Relaxed structures from a DFT study of Zr(NMe2)4 adsorbed on bare W(110)

They can include metastable forms and reference structures, such as a clean host or a free molecule. Learned potentials proposed many of the starting structures, and made any amorphous part.

A slab (C8H24N4W64Zr), relaxed in vdW-DF2 with the first 32 atoms held:
101
Lattice="11.2424 0 0 -3.7475 10.5994 0 0 0 31.8246" pbc="T T F"
W 0.937 1.325 5.133
W 3.747 1.325 5.133
W 6.558 1.325 5.133
W 9.369 1.325 5.133
W 0 3.975 5.133
W 2.811 3.975 5.133
W 5.622 3.975 5.133
W 8.431 3.975 5.133
W -0.937 6.625 5.133
W 1.873 6.625 5.133
W 4.684 6.625 5.133
W 7.495 6.625 5.133
W -1.874 9.274 5.133
W 0.937 9.274 5.133
W 3.747 9.274 5.133
W 6.558 9.274 5.133
W 0 0 7.427
W 2.811 0 7.427
W 5.622 0 7.427
W 8.431 0 7.427
W -0.937 2.65 7.427
W 1.873 2.65 7.427
W 4.684 2.65 7.427
W 7.495 2.65 7.427
W -1.874 5.299 7.427
W 0.937 5.299 7.427
W 3.747 5.299 7.427
W 6.558 5.299 7.427
W -2.811 7.95 7.427
W 0 7.95 7.427
W 2.811 7.95 7.427
W 5.622 7.95 7.427
W 0.942 1.318 9.724
W 6.531 1.341 9.742
W 9.357 1.314 9.719
W 0.001 3.935 9.695
W 5.603 3.975 9.735
W 8.427 3.975 9.708
W -0.93 6.617 9.729
W 4.679 6.643 9.723
W 7.5 6.622 9.714
W -1.86 9.265 9.727
W 0.949 9.268 9.739
W 3.75 9.286 9.716
W 6.571 9.275 9.727
W 3.732 1.345 9.758
W 2.815 3.967 9.773
W 1.876 6.622 9.751
W 10.265 2.634 11.886
W 7.5 2.683 11.933
W -1.877 5.308 11.928
W 6.582 5.324 11.921
W 5.654 7.978 11.91
W -0.919 10.573 11.927
W 4.697 10.563 11.94
W 7.485 10.583 11.913
W 0.84 5.32 11.988
W 3.886 5.364 12.007
W -2.769 7.943 11.954
W 2.803 7.926 12.029
W 0.009 7.982 11.979
W 1.859 10.588 11.95
W 1.808 2.556 12.118
W 4.687 2.725 12.188
H 2.181 4.317 12.838
H 7.142 0.869 13.036
C 1.48 6.645 13.624
N 2.927 6.505 13.883
N 1.446 2.557 14.507
H 0.942 7.082 14.473
N 4.99 2.808 14.567
Zr 3.111 4.036 14.639
H -0.694 2.5 14.665
H -0.005 4.126 14.74
H 6.045 4.675 14.739
H 2.49 0.704 14.763
H 4.42 0.76 14.822
H 7.087 3.25 14.752
H 3.286 8.398 14.866
H 0.756 0.606 15.037
C 0.155 3.093 15.043
H 4.583 7.201 15.03
C 3.501 7.336 15.013
C 6.12 3.643 15.094
H 6.104 1.101 15.2
C 1.642 1.237 15.181
C 5.083 1.49 15.276
H 3.081 7.025 15.97
H 0.14 3.028 16.138
H 6.129 3.648 16.189
H 1.798 1.373 16.262
H 4.835 1.589 16.341
H 1.236 5.438 16.374
N 3.066 4.393 16.75
C 1.867 5.122 17.212
H 4.735 3.418 17.622
H 2.138 6.03 17.773
C 3.876 4.018 17.916
H 1.246 4.501 17.874
H 4.249 4.905 18.451
H 3.287 3.429 18.637
